Relaxed structures from a DFT study of an O vacancy holding one H in amorphous InGaZnO4 of low density (4.75 g/cm³)

They can include metastable forms and reference structures, such as a clean host or a free molecule. Learned potentials proposed many of the starting structures, and made any amorphous part.

A periodic cell (Ga24HIn24O95Zn24, charge +1), relaxed in HSE06:
168
Lattice="13.6523 0 0 0 13.6523 0 0 0 13.6523" pbc="T T T"
In 5.534 2.647 0.124
Zn 7.804 5.136 0.128
In 11.108 9.634 0.089
In 13.005 12.617 0.068
O 5.688 0.614 0.348
H 3.503 1.797 0.319
O 12.935 10.586 0.463
O 9.679 5.126 0.56
O 11.474 7.71 0.556
In 1.808 2.002 0.697
O 1.721 6.268 0.673
O 8.843 9.654 0.71
Zn 9.597 0.042 0.873
O 7.388 6.997 1.01
In 5.275 7.822 0.998
O 6.651 4.033 1.14
Ga 0.308 5.145 1.108
Ga 7.363 10.691 1.053
O 3.442 8.763 1.49
O 7.923 12.392 1.552
O 0.782 3.481 1.741
Ga 2.017 7.624 1.903
O 0.454 8.5 2.129
O 6.051 9.968 2.139
Zn 4.999 0.366 2.163
Ga -0.001 10.323 2.195
O 3.762 12.545 2.206
O 4.965 2.401 2.336
O 13.51 12.461 2.274
Ga 9.74 5.027 2.384
In 3.939 10.515 2.472
In 12.16 7.646 2.597
O 9.494 0.554 2.722
O 13.28 5.855 2.661
O 1.943 1.407 2.828
Ga 6.337 3.881 2.926
Zn 7.601 6.838 2.919
O 1.736 10.803 2.901
In 1.859 13.01 2.917
O 10.309 6.67 3.028
O 10.7 3.698 3.092
O 5.546 7.399 3.073
O 12.136 9.85 3.208
O 7.978 5.008 3.339
Ga 8.099 13.138 3.264
O 2.497 6.604 3.403
O 6.43 0.136 3.514
Zn 10.472 1.911 3.638
In 0.279 2.56 3.612
Zn 12.278 13.005 3.58
O 12.35 1.263 3.738
In 3.518 2.998 3.683
O 4.825 4.724 3.744
Zn 6.592 9.069 3.75
Ga 4.252 6.461 4.028
In 0.823 5.621 4.346
O 8.139 8.017 4.321
O 6.989 2.928 4.425
O 1.912 3.744 4.65
O 3.746 10.117 4.591
O 8.486 12.174 4.747
Ga 6.133 1.371 4.794
Ga 2.022 10.727 4.777
Zn 11.272 4.175 4.898
O 4.291 1.616 4.991
O 13.148 3.987 5.033
In 10.028 7.141 5.035
O 12.112 7.526 5.011
O 2.022 12.581 4.973
Zn 12.489 9.558 5.068
O 11.575 12.801 5.346
In 7.808 4.548 5.559
O 6.288 9.61 5.573
O 0.769 9.846 5.645
O 4.076 7.315 5.652
O 10.711 2.396 5.755
O 9.839 5.135 5.782
O 0.556 1.313 5.895
Ga 9.884 12.454 5.945
Ga 4.539 9.116 5.96
Zn 7.672 10.906 6.105
In 12.168 1.027 6.16
O 0.854 6.289 6.258
Zn 7.408 7.949 6.265
Zn 0.822 3.32 6.407
O 6.132 0.742 6.541
Ga 1.637 13.555 6.492
O 6.834 6.067 6.567
Ga 4.42 1.502 6.831
O 9.322 7.967 6.764
O 9.575 10.897 6.81
O 12.175 9.474 6.999
In 12.907 7.424 7.054
O 9.454 0.172 7.151
In 2.487 7.269 7.178
O 8.098 3.34 7.259
Zn 10.019 3.476 7.291
O 2.907 0.815 7.492
O 5.062 3.042 7.525
O 3.615 9.089 7.543
O 0.964 12.32 7.65
In 0.484 10.235 7.72
O 6.913 11.787 7.688
In 7.534 0.045 7.855
O 0.878 8.247 8.142
O 6.645 8.511 8.072
O 12.289 0.766 8.299
O 0.781 3.235 8.299
Ga 6.716 3.002 8.37
O 2.861 5.649 8.38
O 11.471 6.627 8.382
Ga 9.846 7.508 8.399
In 10.971 10.581 8.358
In 6.625 6.425 8.612
Zn 4.146 4.311 8.701
O 11.16 3.735 8.769
Zn 10.448 0.281 8.851
Zn 2.07 1.816 9
In 6.889 10.304 9.042
Zn 12.694 2.582 9.176
Zn 1.308 5.008 9.245
Zn 4.563 8.708 9.178
O 12.887 10.972 9.207
O 7.224 1.468 9.337
O 8.617 6.481 9.338
O 6.169 4.46 9.402
O 10.071 9.024 9.421
In 13.495 12.906 9.402
O 10.289 12.123 9.579
Ga 11.565 5.273 9.685
O 3.349 2.956 9.857
O 5.169 7.059 9.959
O 1.172 0.618 10.193
O 13.304 5.198 10.209
O 5.138 10.23 10.177
O 10.055 0.942 10.628
O 7.859 10.444 10.821
Ga 9.431 9.599 11.024
O 12.905 2.619 11.133
Ga 8.928 6.318 11.131
In 8.279 1.564 11.246
Zn 6.151 4.239 11.314
O 10.608 5.64 11.265
O 1.934 5.054 11.41
Ga 2.966 3.474 11.526
In 10.656 12.723 11.55
O 12.777 13.155 11.505
Ga 0.243 1.16 11.712
Ga 0.107 4.199 11.754
Zn 5.705 7.123 11.752
Zn 6.076 10.301 11.811
O 7.354 5.783 11.938
O 9.139 7.983 12.011
O 10.594 10.565 12.024
O 7.102 2.826 12.218
O 1.477 2.752 12.372
O 4.525 3.828 12.393
O 8.469 0.127 12.812
Zn 2.788 6.089 12.754
O 6.361 8.679 12.925
O 4.481 6.702 13.146
O 12.951 4.974 13.241
Zn 11.204 5.93 13.226
O 6.393 11.439 13.311
O 0.594 0.553 13.485
Ga 8.088 8.21 13.496
O 10.994 12.895 13.633
Ga 6.971 13.132 13.573

A periodic cell (Ga24HIn24O95Zn24, charge +1), relaxed in r2SCAN:
168
Lattice="13.6523 0 0 0 13.6523 0 0 0 13.6523" pbc="T T T"
In 11.039 9.549 0.131
O 5.928 0.494 0.194
Zn 7.883 5.075 0.191
In 12.823 12.75 0.262
O 9.765 5.033 0.626
O 1.778 6.486 0.615
O 11.499 7.65 0.626
O 12.689 10.691 0.603
In 2.033 1.837 0.78
Zn 9.61 0.072 0.941
O 8.869 9.517 0.888
O 7.553 6.938 1.087
O 6.733 3.878 1.169
Ga 0.609 5.176 1.194
In 5.371 7.689 1.191
Ga 7.437 10.62 1.288
O 4.102 2.095 1.461
O 1.787 3.777 1.458
O 3.562 8.748 1.508
O 11.38 13.606 1.523
O 8.013 12.336 1.708
Zn 4.863 0.248 1.809
Ga 2.072 7.73 1.931
O 0.475 8.574 2.021
O 3.718 12.449 2.144
O 6.132 9.922 2.349
Ga 13.625 10.364 2.274
Ga 9.876 4.945 2.43
O 13.603 12.321 2.413
O 9.045 1.037 2.539
In 12.316 7.598 2.619
In 4.02 10.447 2.593
O 13.412 5.775 2.711
O 1.647 1.297 2.822
Zn 8.415 7.184 2.758
Zn 10.761 1.733 2.881
Ga 6.523 4.356 2.902
O 1.82 10.678 3.04
In 1.877 12.909 3.015
In 3.318 3.333 3.063
O 10.412 6.638 3.069
O 6.218 0.424 3.207
O 10.76 3.593 3.167
Ga 7.923 13.439 3.235
O 4.774 4.855 3.338
O 8.132 5.226 3.347
O 5.589 7.427 3.258
O 12.164 9.73 3.31
Zn 12.089 13.042 3.357
O 2.46 6.713 3.473
Zn 6.7 8.958 3.924
O 12.242 1.266 4.022
Ga 4.207 6.531 4.079
In 0.424 2.313 4.242
O 6.888 3.19 4.325
O 1.903 3.796 4.43
O 8.423 8.094 4.391
Ga 5.897 1.671 4.458
In 0.835 5.616 4.536
O 4.092 2.011 4.599
O 3.838 10.062 4.725
Ga 2.107 10.662 4.898
O 8.187 12.752 4.912
Zn 11.231 3.882 4.989
O 12.346 7.414 5.077
Zn 12.595 9.522 5.135
O 2.095 12.539 5.093
O 13.133 4.049 5.198
In 10.27 7.089 5.16
O 11.426 12.565 5.169
In 7.947 4.616 5.536
O 6.392 9.462 5.742
O 4.088 7.214 5.787
O 0.828 9.825 5.786
Ga 9.736 12.225 5.785
O 9.96 5.084 5.855
O 0.33 1.162 6.081
Ga 4.64 9.013 6.06
O 5.884 0.972 6.175
In 11.881 0.702 6.264
Zn 7.571 7.869 6.275
Ga 4.164 1.835 6.451
O 1.008 6.254 6.492
O 11.348 2.662 6.572
Ga 1.569 13.5 6.577
O 6.948 6.048 6.651
O 9.428 10.774 6.802
Zn 13.286 3.281 6.933
O 9.472 7.883 6.867
In 7.475 13.624 6.917
O 9.588 0.122 6.967
O 12.194 9.428 7.039
O 8.198 3.272 7.173
In 13.052 7.413 7.178
O 2.854 0.966 7.343
O 4.932 3.289 7.26
Zn 7.573 10.271 7.308
In 2.619 7.323 7.468
Zn 10.041 3.61 7.672
O 3.891 9.037 7.727
In 0.484 10.268 7.846
O 0.902 12.338 7.803
O 6.899 11.973 7.946
Ga 6.611 3.165 8.028
O 6.979 8.628 8.196
O 0.949 8.317 8.31
In 10.905 10.495 8.328
O 12.116 0.639 8.536
O 11.595 6.561 8.474
Ga 9.952 7.434 8.521
O 0.506 3.119 8.556
Zn 4.143 4.361 8.701
O 2.853 5.707 8.729
In 6.757 6.537 8.701
Zn 10.176 0.153 8.807
O 6.839 1.442 8.812
Zn 1.944 1.742 8.939
H 5.958 1.092 9.013
O 11.146 3.747 9.212
Zn 1.265 4.832 9.176
Zn 5.246 9.127 9.193
O 6.176 4.477 9.289
O 12.765 10.919 9.299
O 8.767 6.323 9.417
O 10.188 8.944 9.539
O 10.054 11.964 9.53
Zn 12.49 2.373 9.586
In 13.302 12.847 9.577
O 3.245 2.941 9.705
Ga 11.704 5.344 9.893
In 6.734 12.022 10.03
O 5.444 7.314 10.088
O 1.121 0.473 10.196
O 13.464 5.309 10.384
O 5.161 10.659 10.358
O 9.759 0.865 10.518
O 7.774 10.428 10.934
In 7.768 0.854 11.024
Ga 9.357 9.639 11.005
Zn 6.45 4.07 11.165
Ga 9.035 6.287 11.235
O 13.327 2.6 11.414
Ga 3.178 3.207 11.483
O 10.765 5.756 11.453
In 10.422 12.669 11.463
O 12.45 13.082 11.792
Ga 0.728 1.128 11.856
Ga 0.165 4.327 11.911
O 2.012 4.592 11.942
Zn 5.672 6.892 11.872
Zn 6.056 10.078 11.927
O 7.194 2.528 12.029
O 7.482 5.62 11.987
O 9.128 8.004 12.034
O 4.754 3.763 12.204
O 10.434 10.623 12.153
O 2.449 1.804 12.386
O 8.826 13.388 12.885
O 6.302 8.525 13.031
Zn 3.061 5.664 13.128
Zn 11.315 5.897 13.38
O 4.761 6.32 13.429
O 13.039 4.894 13.474
Ga 8.067 8.198 13.501
O 6.493 11.248 13.468
O 0.647 0.487 13.601
In 5.709 2.541 13.609
Ga 7.177 12.911 13.58

A periodic cell (Ga24HIn24O95Zn24, charge +1), relaxed in HSE06:
168
Lattice="13.6523 0 0 0 13.6523 0 0 0 13.6523" pbc="T T T"
In 11.046 9.557 0.117
O 5.929 0.496 0.207
Zn 7.888 5.076 0.195
In 12.827 12.759 0.263
O 9.768 5.036 0.633
O 1.75 6.491 0.621
O 11.499 7.67 0.624
O 12.672 10.709 0.606
In 2.025 1.837 0.798
O 8.86 9.528 0.884
Zn 9.615 0.07 0.954
O 7.544 6.945 1.073
O 6.726 3.872 1.166
Ga 0.601 5.172 1.208
In 5.353 7.692 1.165
Ga 7.433 10.63 1.296
O 4.091 2.096 1.467
O 1.759 3.762 1.48
O 3.556 8.755 1.507
O 11.397 13.627 1.514
O 8.011 12.342 1.714
Zn 4.865 0.247 1.826
Ga 2.062 7.739 1.927
O 0.469 8.582 2.013
O 3.717 12.441 2.156
Ga 13.617 10.367 2.269
Ga 9.888 4.946 2.434
O 6.127 9.951 2.36
O 13.609 12.315 2.416
O 9.071 1.018 2.564
In 12.312 7.611 2.615
In 4.016 10.445 2.595
O 13.418 5.799 2.722
Zn 8.415 7.167 2.747
O 1.641 1.272 2.823
Zn 10.793 1.746 2.85
Ga 6.531 4.35 2.899
O 1.817 10.677 3.043
In 1.879 12.894 3.014
In 3.333 3.335 3.062
O 10.417 6.641 3.063
O 6.233 0.442 3.215
O 10.781 3.599 3.156
O 5.576 7.433 3.22
Ga 7.929 13.438 3.245
O 4.782 4.852 3.333
O 8.139 5.214 3.336
O 12.169 9.724 3.307
O 2.466 6.703 3.448
Zn 12.102 13.055 3.358
Zn 6.692 8.958 3.917
O 12.26 1.274 4.022
Ga 4.209 6.534 4.056
In 0.443 2.296 4.244
O 6.89 3.203 4.335
O 1.912 3.781 4.412
O 8.408 8.079 4.38
Ga 5.909 1.681 4.467
In 0.858 5.595 4.521
O 4.109 2.026 4.609
O 3.831 10.062 4.72
Ga 2.106 10.666 4.895
O 8.188 12.742 4.917
Zn 11.255 3.882 4.982
In 10.25 7.089 5.149
O 12.302 7.442 5.094
Zn 12.598 9.522 5.14
O 2.101 12.539 5.088
O 13.16 4.031 5.194
O 11.414 12.595 5.182
In 7.954 4.615 5.541
O 6.38 9.446 5.738
O 9.96 5.081 5.814
O 4.081 7.215 5.761
O 0.82 9.858 5.792
Ga 9.734 12.239 5.806
O 0.343 1.144 6.077
Ga 4.63 9.007 6.051
O 5.892 0.965 6.173
In 11.901 0.705 6.26
Zn 7.559 7.857 6.27
O 0.997 6.305 6.436
Ga 4.175 1.822 6.455
O 11.36 2.652 6.568
Ga 1.583 13.485 6.58
O 6.949 6.032 6.655
O 9.442 10.788 6.825
Zn 13.298 3.264 6.93
O 9.462 7.862 6.861
In 7.457 13.595 6.913
O 9.55 0.122 6.984
O 12.2 9.44 7.055
O 8.198 3.292 7.182
In 13.044 7.427 7.167
O 2.862 0.958 7.343
O 4.937 3.263 7.281
Zn 7.577 10.266 7.311
In 2.606 7.316 7.447
Zn 10.048 3.583 7.674
O 3.875 9.017 7.711
O 0.927 12.328 7.812
In 0.489 10.265 7.851
Ga 6.618 3.162 8.038
O 6.883 11.964 7.953
O 6.967 8.62 8.186
O 0.946 8.316 8.29
In 10.921 10.492 8.344
O 12.126 0.624 8.531
O 11.601 6.577 8.479
Ga 9.953 7.442 8.516
O 0.505 3.104 8.56
Zn 4.15 4.361 8.703
O 2.841 5.695 8.682
In 6.766 6.538 8.696
Zn 10.188 0.133 8.81
O 6.841 1.442 8.816
Zn 1.953 1.732 8.947
H 5.965 1.096 9.026
O 11.153 3.756 9.214
Zn 1.289 4.798 9.221
Zn 5.223 9.113 9.189
O 6.182 4.475 9.291
O 12.785 10.928 9.299
O 8.765 6.34 9.416
O 10.171 8.952 9.534
O 10.088 11.954 9.544
Zn 12.496 2.378 9.596
In 13.316 12.845 9.573
O 3.199 2.982 9.725
Ga 11.707 5.355 9.893
In 6.704 12.02 10.027
O 5.444 7.296 10.07
O 1.121 0.463 10.212
O 13.46 5.293 10.398
O 5.149 10.655 10.357
O 9.749 0.842 10.523
O 7.764 10.445 10.925
In 7.77 0.836 11.022
Ga 9.339 9.645 11
Zn 6.465 4.051 11.168
Ga 9.031 6.297 11.23
O 13.333 2.591 11.432
O 10.76 5.771 11.445
Ga 3.179 3.213 11.508
In 10.424 12.664 11.468
O 12.436 13.068 11.811
Ga 0.741 1.127 11.867
Ga 0.156 4.319 11.926
O 2.003 4.598 11.939
Zn 5.694 6.906 11.861
Zn 6.05 10.103 11.938
O 7.193 2.499 12.026
O 7.488 5.613 11.982
O 9.101 8.011 12.025
O 4.769 3.733 12.205
O 10.419 10.615 12.153
O 2.443 1.819 12.409
O 8.83 13.38 12.895
O 6.298 8.536 13.033
Zn 3.018 5.734 13.09
Zn 11.313 5.904 13.377
O 4.726 6.356 13.395
O 13.036 4.89 13.486
Ga 8.06 8.212 13.503
O 6.498 11.26 13.476
O 0.661 0.477 13.604
In 5.716 2.53 13.611
Ga 7.182 12.918 13.588
